Relaxed surfaces of LaV3O9 (P21/m)

Miller indices refer to the conventional cell with roughly a = 5.0 Å, b = 9.5 Å, c = 7.4 Å, beta = 100.0°. A slab's termination, or an adsorbate's site, needn't be the most stable one. Unless it was free, the lattice is the bulk crystal's, which may come from another functional.

A (111) slab (6 La, 54 O and 18 V atoms), relaxed in r2SCAN:
78
Lattice="9.6575 0 0 3.2435 10.211 0 0 0 27.1472" pbc="T T F"
O 10.124 7.951 7.747
O 8.268 5.197 8.435
O 3.971 3.722 8.739
O 10.661 3.582 8.817
V 10.125 8.186 9.303
O 10.608 10.01 9.405
V 9.514 4.82 9.467
O 4.528 9.816 9.45
O 6.827 2.456 9.586
V 2.616 3.256 9.554
La 6.221 4.719 9.674
O 8.527 8.377 9.811
O 4.178 6.197 9.94
O 10.513 6.293 9.903
O 12.025 8.101 10.189
O 2.889 1.795 10.313
V 7.023 1.09 10.516
V 3.401 9.51 10.587
V 2.729 6.298 10.706
O 8.656 4.328 10.775
La 6.757 9.675 10.831
O 2.486 4.415 10.887
O 5.54 0.635 11.09
O 8.891 0.722 11.227
O 6.727 6.614 11.287
O 5.319 3.894 11.868
O 4.385 9.081 11.873
O 7.341 2.087 12.316
O 2.976 6.52 12.317
O 0.961 2.29 12.448
V 9.175 1.688 12.903
V 6.965 6.77 12.919
O 10.735 8.692 12.904
O 7.377 8.6 12.958
O 3.476 0.91 13.119
La 3.046 3.426 13.064
V 6.412 3.407 13.057
O 7.32 4.922 13.449
O 10.629 4.741 13.498
O 5.515 6.863 13.649
O 8.824 6.681 13.698
O 9.425 0.482 14.028
La 3.441 8.177 14.083
V 9.733 8.196 14.09
O 5.409 2.911 14.243
O 8.768 3.004 14.189
V 9.179 4.833 14.228
V 6.969 9.916 14.244
O 5.526 9.313 14.699
O 3.511 5.083 14.83
O 8.803 9.516 14.831
O 2.102 2.523 15.274
O 10.826 7.709 15.279
O 4.01 0.67 15.921
O 9.417 4.989 15.86
O 7.361 0.757 16.057
La 9.388 1.929 16.316
O 4.001 7.188 16.26
V 3.757 5.305 16.441
O 7.489 7.275 16.372
V 5.878 0.303 16.632
V 3.086 2.094 16.56
O 3.598 9.809 16.834
O 4.12 3.502 16.958
O 5.631 5.31 17.245
O 2.309 5.407 17.207
O 7.617 3.227 17.337
La 9.924 6.885 17.473
V 3.871 8.347 17.593
O 9.318 9.147 17.561
O 5.537 1.594 17.742
O 1.959 1.788 17.697
V 6.631 6.783 17.681
V 6.019 3.418 17.844
O 5.484 8.021 18.33
O 2.516 7.882 18.408
O 7.877 6.407 18.712
O 6.02 3.652 19.4

A (001) slab (4 La, 36 O and 12 V atoms), relaxed in r2SCAN:
52
Lattice="4.9738 0 0 0 9.4892 0 0 0 29.4079" pbc="T T F"
O 2.711 0.843 7.859
O 2.711 3.902 7.859
O 3.315 7.117 8.053
V 2.097 2.372 8.556
O 0.447 2.372 8.672
V 2.879 5.485 8.741
V 2.879 8.748 8.741
O 1.401 5.771 9.365
O 1.401 8.463 9.365
O 3.881 5.234 10.034
O 3.881 9 10.034
O 2.496 2.372 10.186
La 0.258 7.117 11.029
La 4.808 2.372 11.094
O 0.995 0.048 12.014
O 0.995 4.697 12.014
O 2.75 7.117 11.981
O 3.398 1.032 12.652
O 3.398 3.713 12.652
O 1.177 2.372 13.128
V 1.914 0.68 13.231
V 1.914 4.064 13.231
O 4.784 7.117 13.547
V 3.141 7.117 13.589
O 2.438 5.616 14.264
O 2.438 8.618 14.264
O 1.211 0.872 15.144
O 1.211 3.873 15.144
V 0.509 2.372 15.819
O 3.839 2.372 15.861
V 1.736 5.425 16.176
V 1.736 8.809 16.176
O 2.472 7.117 16.28
O 0.252 5.776 16.756
O 0.252 8.457 16.756
O 0.9 2.372 17.427
O 2.655 4.792 17.394
O 2.655 9.442 17.394
La 3.816 7.117 18.314
La 3.392 2.372 18.379
O 1.154 7.117 19.222
O 4.743 0.489 19.374
O 4.743 4.255 19.374
O 2.249 1.026 20.043
O 2.249 3.719 20.043
V 0.771 0.741 20.667
V 0.771 4.004 20.667
O 3.202 7.117 20.736
V 1.553 7.117 20.852
O 0.335 2.372 21.355
O 0.938 5.587 21.549
O 0.938 8.646 21.549

A (010) slab (4 La, 36 O and 12 V atoms), relaxed in r2SCAN:
52
Lattice="4.9738 0 0 -1.324 7.3216 0 0 0 34.7866" pbc="T T F"
O 0.569 0.785 8.093
O 0.988 3.761 8.677
V 1.438 1.982 8.805
O 3.026 1.567 8.872
O 0.761 6.224 10.025
V 0.369 4.597 10.101
O 3.7 4.671 10.11
La 3.035 7.174 10.151
O 0.823 1.765 10.453
O 3.129 1.426 11.646
O 1.099 3.995 11.683
V 1.717 2.112 12.08
O 2.645 6.17 12.448
O 0.83 1.057 12.963
V 1.742 5.057 13.242
O 2.431 3.2 13.51
O 0.296 5.694 13.637
V 3.163 2.533 15.03
O 2.531 5.273 14.963
O 2.865 0.894 15.059
O -0.184 2.586 15.092
La -0.98 7.288 15.133
O 0.304 5.627 16.348
O 2.406 3.21 16.499
V 1.819 5.097 16.64
O 0.953 1.025 17.408
O 2.697 6.297 17.378
V 1.831 2.225 18.146
O 1.243 4.112 18.288
O 3.346 1.694 18.439
La 4.63 0.033 19.654
O 3.834 4.735 19.695
O 0.785 6.428 19.728
O 1.119 2.048 19.823
V 0.487 4.788 19.757
O 3.354 1.627 21.149
O 1.219 4.122 21.277
V 1.908 2.265 21.545
O 2.82 6.264 21.824
O 1.005 1.152 22.339
V 1.933 5.209 22.706
O 2.551 3.327 23.104
O 0.52 5.896 23.14
O 2.827 5.557 24.333
La 0.615 0.147 24.636
O -0.05 2.651 24.676
V 3.281 2.724 24.686
O 2.889 1.098 24.762
O 0.624 5.755 25.914
V 2.212 5.339 25.982
O 2.662 3.561 26.109
O 3.081 6.536 26.693

A (11-1) slab (6 La, 54 O and 18 V atoms), relaxed in r2SCAN with the first 34 atoms held:
78
Lattice="8.1809 0 0 -2.219 10.4814 0 0 0 28.6116" pbc="T T F"
O 5.285 4.298 11.85
O 6.827 0.072 11.939
V 5.401 0.893 12.007
O 2.251 2.692 12.138
O 3.711 7.79 12.443
V 0.561 9.588 12.575
O -0.865 10.409 12.643
O 0.677 6.183 12.732
O 5.9 2.16 13.272
O 6.073 7.368 13.342
O 3.982 0.471 13.355
V 5.401 3.943 13.437
La 0.18 2.001 13.611
V 4.469 7.175 13.753
O 0.677 8.595 13.863
O 6.827 4.52 14.025
O 4.199 5.415 13.988
O 3.982 3.176 14.624
O 1.354 4.071 14.586
O 5.285 10.478 14.749
V 3.712 1.416 14.858
La -0.18 6.59 15.001
V 2.78 4.648 15.174
O 2.108 1.223 15.27
O 2.28 6.431 15.34
O 4.199 8.12 15.257
O 7.504 2.408 15.88
O -1.354 8.663 15.969
V 5.401 9.484 16.037
O 4.47 0.801 16.168
O 5.93 5.899 16.473
V 2.78 7.698 16.605
O 1.354 8.519 16.673
O 2.896 4.293 16.762
O 1.342 0.579 7.159
O 2.847 6.071 7.789
V 1.784 0.354 8.657
O 1.14 9.867 8.659
O 3.807 4.047 9.198
V 3.193 5.674 9.283
O 3.722 9.227 9.376
O -1.576 9.86 9.415
O 1.822 1.972 9.486
La 5.955 4.141 9.722
O 4.73 6.382 9.783
V 2.176 9.044 9.776
O 2.027 7.295 10.037
O 1.683 4.971 10.425
O -0.841 6.043 10.453
O 5.314 1.873 10.696
V 1.513 3.159 10.747
La 5.707 8.356 10.89
O -0.113 3.038 11.143
V 0.613 6.518 11.126
O 0.084 8.309 11.306
O 2.03 9.956 11.293
O 8.096 0.282 17.306
O 3.932 9.117 17.318
V 7.568 2.073 17.485
O 0.113 5.553 17.469
La 2.474 0.235 17.722
V 6.668 5.432 17.865
O 2.867 6.718 17.916
O 0.841 2.548 18.158
O 6.498 3.62 18.187
O 6.154 1.296 18.575
O 3.451 2.209 18.829
V 3.786 10.029 18.836
La 2.226 4.45 18.89
O 6.359 6.619 19.126
O -0.643 9.212 19.197
O 2.24 9.846 19.235
V 4.988 2.917 19.328
O 4.373 4.544 19.414
V 6.397 8.237 19.954
O 4.822 9.205 19.953
O 5.334 2.52 20.823
O -1.342 8.012 21.453

A (10-2) slab (8 La, 72 O and 24 V atoms), relaxed in r2SCAN:
104
Lattice="9.4892 0 0 0 11.3125 0 0 0 27.6418" pbc="T T F"
O 7.117 7.897 7.622
O 7.117 2.484 7.933
O 7.117 5.166 7.855
O 0.845 7.587 7.926
O 3.9 7.587 7.926
O 0.938 3.596 8.057
O 3.807 3.596 8.057
O 5.434 9.936 8.328
O 8.8 9.936 8.328
V 5.526 8.265 8.388
V 8.708 8.265 8.388
V 7.117 3.91 8.819
La 7.117 0.348 8.885
V 2.372 7.525 8.872
O 0.111 1.267 9.062
O 4.633 1.267 9.062
V 0.653 2.85 9.418
V 4.092 2.85 9.418
La 2.372 11.303 9.363
O 2.372 2.252 9.848
O 2.372 8.922 9.797
O 5.663 3.85 9.917
O 8.571 3.85 9.917
O 2.372 6.343 10.017
O 5.736 7.857 9.95
O 8.497 7.857 9.95
O 7.117 1.532 11.068
O 7.117 10.296 11.092
O 0.907 3.629 11.33
O 3.838 3.629 11.33
O 1.005 11.068 11.286
O 3.739 11.068 11.286
O 7.117 5.4 11.352
V 5.435 4.697 11.707
V 8.799 4.697 11.707
O 0.067 6.142 12
O 4.678 6.142 12
La 7.117 7.765 11.983
V 7.117 0.279 12.127
V 2.372 3.482 12.323
La 2.372 7.19 12.428
O 4.829 8.912 12.434
O 9.405 8.912 12.434
V 0.685 10.326 12.716
V 4.059 10.326 12.716
O 2.372 9.632 13.044
O 5.62 0.175 13.093
O 8.614 0.175 13.093
O 5.786 3.968 13.127
O 8.448 3.968 13.127
O 2.372 2.21 13.366
O 2.372 4.788 13.373
O 7.117 6.462 14.269
O 7.117 9.04 14.276
O 1.042 7.283 14.515
O 3.703 7.283 14.515
O 0.875 11.076 14.548
O 3.869 11.076 14.548
O 7.117 1.618 14.598
V 5.43 0.925 14.926
V 8.804 0.925 14.926
O 0.085 2.338 15.208
O 4.66 2.338 15.208
La 7.117 4.06 15.214
V 7.117 7.768 15.318
V 2.372 10.971 15.515
O 4.811 5.109 15.642
O 9.423 5.109 15.642
La 2.372 3.486 15.659
V 0.69 6.553 15.935
V 4.054 6.553 15.935
O 2.372 5.85 16.289
O 5.651 7.621 16.312
O 8.582 7.621 16.312
O 5.75 0.183 16.355
O 8.484 0.183 16.355
O 2.372 0.954 16.55
O 2.372 9.718 16.574
O 7.117 4.907 17.624
O 0.992 3.393 17.692
O 3.753 3.393 17.692
O 0.918 7.4 17.725
O 3.827 7.4 17.725
O 7.117 2.328 17.845
O 7.117 8.998 17.793
V 5.397 8.401 18.223
V 8.837 8.401 18.223
La 7.117 11.26 18.279
O 4.856 9.983 18.58
O 9.378 9.983 18.58
V 7.117 3.725 18.77
V 2.372 7.341 18.823
La 2.372 10.902 18.757
O 0.689 1.314 19.313
O 4.055 1.314 19.313
V 0.781 2.986 19.254
V 3.964 2.986 19.254
O 5.682 7.655 19.585
O 8.552 7.655 19.585
O 5.589 3.664 19.716
O 8.645 3.664 19.716
O 2.372 8.766 19.709
O 2.372 6.084 19.787
O 2.372 3.353 20.02

A (100) slab (6 La, 54 O and 18 V atoms), relaxed in r2SCAN:
78
Lattice="7.4404 0 0 0 9.4892 0 0 0 30.9634" pbc="T T F"
O 4.742 7.117 7.865
O 1.133 0.345 9.02
La 7.338 2.372 8.968
O 1.133 4.399 9.02
O 1.865 7.117 9.372
V 4.557 7.117 9.443
O 5.519 1.008 9.52
O 5.519 3.736 9.52
V 1.844 5.46 10.11
O 3.762 5.576 10.087
O 3.762 8.658 10.087
V 1.844 8.774 10.11
O 6.039 7.117 10.17
V 4.652 0.677 10.902
V 4.652 4.068 10.902
O 2.708 0.917 11.171
O 2.708 3.827 11.171
O 0.351 2.372 11.294
O 0.901 5.727 11.411
O 0.901 8.507 11.411
O 4.736 2.372 11.664
V 1.965 2.372 11.852
O 5.611 4.812 12.001
O 5.611 9.422 12.001
La 6.615 7.117 12.545
O 3.954 7.117 12.703
O 1.775 2.372 13.466
La 6.468 2.372 13.492
O 0.047 0.098 14.048
O 0.047 4.647 14.048
O 0.966 7.117 14.346
V 3.727 7.117 14.315
O 4.695 1.044 14.495
O 4.695 3.701 14.495
O 2.949 5.611 14.928
O 5.291 7.117 14.892
O 2.949 8.623 14.928
V 0.984 5.436 15.149
V 0.984 8.798 15.149
V 3.801 0.691 15.814
V 3.801 4.054 15.814
O 1.836 0.866 16.036
O 1.836 3.879 16.036
O 6.935 2.372 16.071
O 0.09 5.788 16.468
O 0.09 8.446 16.468
V 1.058 2.372 16.648
O 3.819 2.372 16.618
O 4.738 4.842 16.916
O 4.738 9.392 16.916
O 3.01 7.117 17.497
La 5.758 7.117 17.471
O 0.831 2.372 18.26
La 5.611 2.372 18.419
O 6.614 0.068 18.963
O 6.614 4.677 18.963
V 2.82 7.117 19.112
O 0.049 7.117 19.3
O 3.884 0.983 19.553
O 3.884 3.762 19.553
O 4.434 7.117 19.669
O 2.077 5.662 19.792
O 2.077 8.572 19.792
V 0.133 5.421 20.062
V 0.133 8.813 20.062
O 6.186 2.372 20.793
V 2.941 0.716 20.853
O 1.023 0.832 20.876
O 1.023 3.913 20.876
V 2.941 4.029 20.853
O 6.706 5.753 21.443
O 6.706 8.481 21.443
V 0.228 2.372 21.52
O 2.92 2.372 21.591
O 3.653 5.09 21.943
O 3.653 9.144 21.943
La 4.888 7.117 21.995
O 0.043 2.372 23.099

A (10-1) slab (6 La, 54 O and 18 V atoms), relaxed in r2SCAN with the first 36 atoms held:
78
Lattice="8.1809 0 0 0 9.4892 0 0 0 30.8831" pbc="T T F"
O 8.149 7.117 12.271
V 5.931 2.372 12.713
O 1.542 1.04 13.217
O 4.327 2.372 13.168
O 1.542 3.704 13.217
O 5.115 5.785 13.215
O 5.115 8.449 13.215
O 2.33 7.117 13.264
V 0.726 7.117 13.719
O 6.689 2.372 14.16
O 0.456 5.623 14.678
O 0.456 8.611 14.678
V 1.658 0.688 14.805
V 1.658 4.057 14.805
O 3.084 4.829 15.092
La 4.258 7.117 15.097
O 3.084 9.405 15.092
O 2.158 2.372 15.413
O 6.718 7.117 15.471
O 5.792 0.084 15.791
La 4.617 2.372 15.786
O 5.792 4.661 15.791
V 7.218 5.433 16.078
V 7.218 8.801 16.078
O 0.239 0.879 16.205
O 0.239 3.866 16.205
O 2.187 7.117 16.723
V 8.15 2.372 17.165
O 6.546 2.372 17.619
O 3.761 1.04 17.668
O 3.761 3.704 17.668
O 7.334 5.785 17.666
O 4.549 7.117 17.716
O 7.334 8.449 17.666
V 2.945 7.117 18.17
O 0.727 2.372 18.612
O 6 7.117 7.97
O 7.532 0.942 8.807
O 7.532 3.803 8.807
O 0.33 7.117 8.986
V 6.861 7.117 9.297
V 7.721 0.659 10.346
V 7.721 4.086 10.346
O 6.531 5.667 10.366
O 6.531 8.567 10.366
O 1.058 4.815 10.59
O 1.058 9.419 10.59
La 1.943 7.117 10.691
O 0.053 2.372 10.933
O 4.458 7.117 11.004
O 3.711 0.186 11.203
O 3.711 4.559 11.203
La 2.365 2.372 11.422
V 5.058 5.442 11.605
V 5.058 8.791 11.605
O 6.239 0.923 11.738
O 6.239 3.821 11.738
O 2.637 5.668 19.145
O 2.637 8.566 19.145
V 3.818 0.698 19.278
V 3.818 4.047 19.278
La 6.51 7.117 19.461
O 5.165 4.931 19.68
O 5.165 9.303 19.68
O 4.418 2.372 19.879
O 0.642 7.117 19.95
La 6.933 2.372 20.192
O 7.818 0.07 20.293
O 7.818 4.675 20.293
O 2.345 0.922 20.517
O 2.345 3.822 20.517
V 1.155 5.403 20.538
V 1.155 8.83 20.538
V 2.015 2.372 21.586
O 0.365 2.372 21.897
O 1.344 5.686 22.076
O 1.344 8.547 22.076
O 2.876 2.372 22.913

A (110) slab (6 La, 54 O and 18 V atoms), relaxed in r2SCAN with the first 30 atoms held:
78
Lattice="7.4404 0 0 0.8851 10.6771 0 0 0 29.6344" pbc="T T F"
V 2.732 0.636 12.084
O 6.45 2.536 12.17
O 2.76 10.385 13.115
V 5.593 1.608 13.201
O 6.45 4.904 13.391
La 0.948 8.745 13.389
O 5.755 8.715 13.445
O 3.619 1.652 13.531
O 1.761 5.886 13.573
O 6.564 0.425 13.81
O 1.271 2.974 14.226
O 5.63 2.744 14.671
V 5.593 4.602 14.745
O 4.706 6.37 14.734
V 2.828 2.701 14.755
O 3.619 4.307 14.9
V 2.732 6.076 14.889
V 5.497 7.976 14.879
O 2.695 7.933 14.963
O 7.054 7.703 15.408
O 1.761 10.252 15.825
O 6.564 4.791 16.062
O 4.706 9.025 16.103
La 7.378 1.932 16.246
O 2.57 1.962 16.189
O 1.875 5.774 16.243
V 2.732 9.069 16.433
O 5.565 0.292 16.52
O 1.875 8.141 17.465
V 5.593 10.041 17.551
O 6.312 4.229 7.483
V 6.158 3.609 8.926
O 7.206 7.17 8.956
O 7.228 2.272 9.109
O 2.552 8.575 9.14
O 6.478 10.646 9.146
O 4.394 3.43 9.294
La 0.683 0.24 9.551
O 1.99 4.794 9.777
O 4.294 6.391 10.102
V 3.562 4.699 10.23
O 6.538 4.837 10.185
V 6.429 6.703 10.251
V 3.541 8.143 10.382
O 5.458 8.403 10.506
V 6.096 10.062 10.613
O 3.761 10.166 10.653
O 7.685 9.861 11.217
O 1.685 1.71 11.326
O 7.439 6.884 11.58
O 4.672 0.664 11.766
O 3.379 4.245 11.81
O 2.669 7.987 11.75
La 0.831 4.279 11.9
La 7.495 6.398 17.734
O 4.946 6.432 17.824
O 5.657 2.69 17.884
O 3.654 10.013 17.868
O 0.886 3.793 18.055
O 6.641 8.967 18.309
O 0.64 0.817 18.417
O 4.564 0.511 18.981
V 2.23 0.615 19.022
O 2.867 2.274 19.128
V 4.785 2.534 19.253
V 1.896 3.974 19.384
O 1.787 5.84 19.45
V 4.763 5.979 19.404
O 4.032 4.286 19.533
O 6.335 5.883 19.858
La 7.642 10.437 20.084
O 3.931 7.247 20.34
O 1.848 0.031 20.488
O 5.773 2.102 20.495
O 1.097 8.405 20.525
O 1.119 3.508 20.679
V 2.168 7.068 20.709
O 2.014 6.448 22.152
